Relaxed surfaces of La7Se10 (Cc)

Miller indices refer to the conventional cell with roughly a = 37.5 Å, b = 12.9 Å, c = 7.9 Å, beta = 98.0°. A slab's termination, or an adsorbate's site, needn't be the most stable one. Unless it was free, the lattice is the bulk crystal's, which may come from another functional.

A (100) slab (28 La and 40 Se atoms), relaxed in RPBE with the first 58 atoms held:
68
Lattice="7.9936 0 0 0 13.0569 0 0 0 34.1745" pbc="T T F"
Se 1.393 5.115 6.625
Se 5.39 7.942 6.625
Se 2.704 0.185 7.139
Se 6.701 12.872 7.139
La 0.722 2.385 7.632
La 4.719 10.672 7.632
Se 6.216 4.11 8.331
La 3.582 6.109 8.256
La 7.578 6.948 8.256
Se 2.219 8.947 8.331
La 4.845 1.53 8.977
La 0.848 11.527 8.977
Se 2.393 3.276 10.012
Se 6.39 9.781 10.012
Se 7.75 0.928 10.305
Se 3.753 12.129 10.305
Se 1.277 6.521 10.785
Se 5.273 6.536 10.785
La 7.432 4.122 11.303
La 3.435 8.935 11.303
La 2.117 0.803 12.249
Se 5.063 2.307 12.152
Se 1.066 10.75 12.152
La 6.113 12.254 12.249
La 3.452 4.888 12.632
La 7.449 8.169 12.632
Se 1.068 3.252 13.781
Se 5.064 9.805 13.781
Se 6.388 5.588 13.983
Se 2.391 7.469 13.983
Se 7.982 0.016 14.578
Se 3.985 13.041 14.578
La 6.053 2.349 15.08
La 2.056 10.708 15.08
Se 3.731 4.225 15.843
Se 7.727 8.832 15.843
La 0.788 5.685 15.915
La 4.785 7.372 15.915
La 2.11 1.612 16.434
La 6.107 11.445 16.434
Se 7.724 3.27 17.488
Se 3.727 9.787 17.488
Se 5.012 0.951 17.799
Se 1.015 12.106 17.799
Se 2.601 6.529 18.254
Se 6.597 6.528 18.254
La 4.725 4.113 18.783
La 0.728 8.944 18.783
Se 2.383 2.323 19.684
Se 6.38 10.734 19.684
La 7.414 0.863 19.848
La 3.417 12.194 19.848
La 0.808 4.904 20.203
La 4.805 8.153 20.203
Se 6.386 3.393 21.142
Se 2.389 9.664 21.142
Se 3.709 5.592 21.461
Se 7.706 7.465 21.461
Se 5.141 0.217 21.947
Se 1.145 12.84 21.947
La 3.761 2.825 22.714
La 7.758 10.232 22.714
Se 1.098 4.367 23.345
Se 5.095 8.69 23.345
La 6.82 6.202 23.953
La 2.823 6.855 23.953
Se 4.56 4.643 25.016
Se 0.563 8.414 25.016

A (100) slab with H added as an adsorbate (1 H, 28 La and 40 Se atoms), relaxed in RPBE with the first 56 atoms held:
69
Lattice="7.9936 0 0 0 13.0569 0 0 0 34.1745" pbc="T T F"
Se 4.574 4.609 6.695
Se 0.577 8.448 6.695
La 6.833 6.213 7.723
La 2.836 6.844 7.723
Se 1.105 4.366 8.335
Se 5.102 8.691 8.335
La 3.761 2.767 8.983
La 7.758 10.29 8.983
Se 5.258 0.081 9.713
Se 1.261 12.976 9.713
Se 3.709 5.592 10.213
Se 7.706 7.465 10.213
Se 6.386 3.393 10.533
Se 2.389 9.664 10.533
La 0.808 4.904 11.471
La 4.805 8.153 11.471
La 7.414 0.863 11.827
La 3.417 12.194 11.827
Se 2.383 2.323 11.991
Se 6.38 10.734 11.991
La 4.725 4.113 12.891
La 0.728 8.944 12.891
Se 2.601 6.529 13.42
Se 6.597 6.528 13.42
Se 5.012 0.951 13.876
Se 1.015 12.106 13.876
Se 7.724 3.27 14.187
Se 3.727 9.787 14.187
La 2.11 1.612 15.24
La 6.107 11.445 15.24
Se 3.731 4.225 15.832
La 0.788 5.685 15.759
La 4.785 7.372 15.759
Se 7.727 8.832 15.832
La 6.053 2.349 16.595
La 2.056 10.708 16.595
Se 7.982 0.016 17.097
Se 3.985 13.041 17.097
Se 6.388 5.588 17.691
Se 2.391 7.469 17.691
Se 1.068 3.252 17.893
Se 5.064 9.805 17.893
La 3.452 4.888 19.043
La 7.449 8.169 19.043
La 2.117 0.803 19.426
La 6.113 12.254 19.426
Se 5.063 2.307 19.523
Se 1.066 10.75 19.523
La 7.432 4.122 20.372
La 3.435 8.935 20.372
Se 1.277 6.521 20.889
Se 5.273 6.536 20.889
Se 7.75 0.928 21.37
Se 3.753 12.129 21.37
Se 2.393 3.276 21.663
Se 6.39 9.781 21.663
La 0.803 11.568 22.742
La 4.814 1.541 22.963
Se 6.49 4.069 23.321
Se 2.229 8.993 23.295
La 7.7 7.077 23.437
La 3.79 5.609 23.537
La 4.707 10.584 24.066
La 1.098 2.546 24.192
H 3.513 3.183 24.236
Se 2.692 0.029 24.628
Se 6.669 12.774 24.592
Se 5.393 7.811 25.01
Se 1.414 5.34 25.164

A (100) slab with N added as an adsorbate (28 La, 1 N and 40 Se atoms), relaxed in RPBE with the first 56 atoms held:
69
Lattice="7.9936 0 0 0 13.0569 0 0 0 34.1745" pbc="T T F"
Se 4.574 4.609 6.695
Se 0.577 8.448 6.695
La 6.833 6.213 7.723
La 2.836 6.844 7.723
Se 1.105 4.366 8.335
Se 5.102 8.691 8.335
La 3.761 2.767 8.983
La 7.758 10.29 8.983
Se 5.258 0.081 9.713
Se 1.261 12.976 9.713
Se 3.709 5.592 10.213
Se 7.706 7.465 10.213
Se 6.386 3.393 10.533
Se 2.389 9.664 10.533
La 0.808 4.904 11.471
La 4.805 8.153 11.471
La 7.414 0.863 11.827
La 3.417 12.194 11.827
Se 2.383 2.323 11.991
Se 6.38 10.734 11.991
La 4.725 4.113 12.891
La 0.728 8.944 12.891
Se 2.601 6.529 13.42
Se 6.597 6.528 13.42
Se 5.012 0.951 13.876
Se 1.015 12.106 13.876
Se 7.724 3.27 14.187
Se 3.727 9.787 14.187
La 2.11 1.612 15.24
La 6.107 11.445 15.24
Se 3.731 4.225 15.832
La 0.788 5.685 15.759
La 4.785 7.372 15.759
Se 7.727 8.832 15.832
La 6.053 2.349 16.595
La 2.056 10.708 16.595
Se 7.982 0.016 17.097
Se 3.985 13.041 17.097
Se 6.388 5.588 17.691
Se 2.391 7.469 17.691
Se 1.068 3.252 17.893
Se 5.064 9.805 17.893
La 3.452 4.888 19.043
La 7.449 8.169 19.043
La 2.117 0.803 19.426
La 6.113 12.254 19.426
Se 5.063 2.307 19.523
Se 1.066 10.75 19.523
La 7.432 4.122 20.372
La 3.435 8.935 20.372
Se 1.277 6.521 20.889
Se 5.273 6.536 20.889
Se 7.75 0.928 21.37
Se 3.753 12.129 21.37
Se 2.393 3.276 21.663
Se 6.39 9.781 21.663
La 0.807 11.644 22.895
Se 2.271 9.041 23.194
La 4.862 1.629 23.338
Se 6.828 4.124 23.286
La 7.871 7.059 23.626
La 4.006 5.372 23.888
La 4.731 10.544 24.167
N 3.686 3.202 24.415
La 1.535 2.744 24.612
Se 6.716 12.621 24.743
Se 2.733 12.89 24.772
Se 5.569 7.873 25.136
Se 1.531 5.618 25.472

A (100) slab (28 La and 40 Se atoms), relaxed in RPBE with the first 56 atoms held:
68
Lattice="7.9936 0 0 0 13.0569 0 0 0 34.1745" pbc="T T F"
Se 4.574 4.609 6.695
Se 0.577 8.448 6.695
La 6.833 6.213 7.723
La 2.836 6.844 7.723
Se 1.105 4.366 8.335
Se 5.102 8.691 8.335
La 3.761 2.767 8.983
La 7.758 10.29 8.983
Se 5.258 0.081 9.713
Se 1.261 12.976 9.713
Se 3.709 5.592 10.213
Se 7.706 7.465 10.213
Se 6.386 3.393 10.533
Se 2.389 9.664 10.533
La 0.808 4.904 11.471
La 4.805 8.153 11.471
La 7.414 0.863 11.827
La 3.417 12.194 11.827
Se 2.383 2.323 11.991
Se 6.38 10.734 11.991
La 4.725 4.113 12.891
La 0.728 8.944 12.891
Se 2.601 6.529 13.42
Se 6.597 6.528 13.42
Se 5.012 0.951 13.876
Se 1.015 12.106 13.876
Se 7.724 3.27 14.187
Se 3.727 9.787 14.187
La 2.11 1.612 15.24
La 6.107 11.445 15.24
Se 3.731 4.225 15.832
La 0.788 5.685 15.759
La 4.785 7.372 15.759
Se 7.727 8.832 15.832
La 6.053 2.349 16.595
La 2.056 10.708 16.595
Se 7.982 0.016 17.097
Se 3.985 13.041 17.097
Se 6.388 5.588 17.691
Se 2.391 7.469 17.691
Se 1.068 3.252 17.893
Se 5.064 9.805 17.893
La 3.452 4.888 19.043
La 7.449 8.169 19.043
La 2.117 0.803 19.426
La 6.113 12.254 19.426
Se 5.063 2.307 19.523
Se 1.066 10.75 19.523
La 7.432 4.122 20.372
La 3.435 8.935 20.372
Se 1.277 6.521 20.889
Se 5.273 6.536 20.889
Se 7.75 0.928 21.37
Se 3.753 12.129 21.37
Se 2.393 3.276 21.663
Se 6.39 9.781 21.663
La 4.848 1.529 22.694
La 0.85 11.527 22.695
Se 6.211 4.114 23.345
Se 2.215 8.943 23.345
La 3.585 6.104 23.415
La 7.582 6.953 23.415
La 0.717 2.386 24.044
La 4.714 10.672 24.044
Se 2.703 0.185 24.532
Se 6.7 12.874 24.531
Se 1.391 5.119 25.047
Se 5.388 7.938 25.047
